Relaxed crystal structures

Ba3Rh(CN)3 (P63/m), relaxed in r2SCAN+rVV10:
{"group": "P6_3/m", "cell": {"a": 9.224, "c": 5.79}, "sites": [["Ba", "6h", 0.3755, 0.0687, 0.25], ["Rh", "2c", "1/3", "2/3", 0.25], ["C", "6h", 0.1455, 0.6986, 0.25], ["N", "6h", 0.0284, 0.7261, 0.25]]}

Ba3Ir(CN)3 (P63/m), relaxed in r2SCAN+rVV10:
{"group": "P6_3/m", "cell": {"a": 9.225, "c": 5.768}, "sites": [["Ba", "6h", 0.3757, 0.0713, 0.25], ["Ir", "2c", "1/3", "2/3", 0.25], ["C", "6h", 0.1473, 0.6999, 0.25], ["N", "6h", 0.03, 0.7276, 0.25]]}
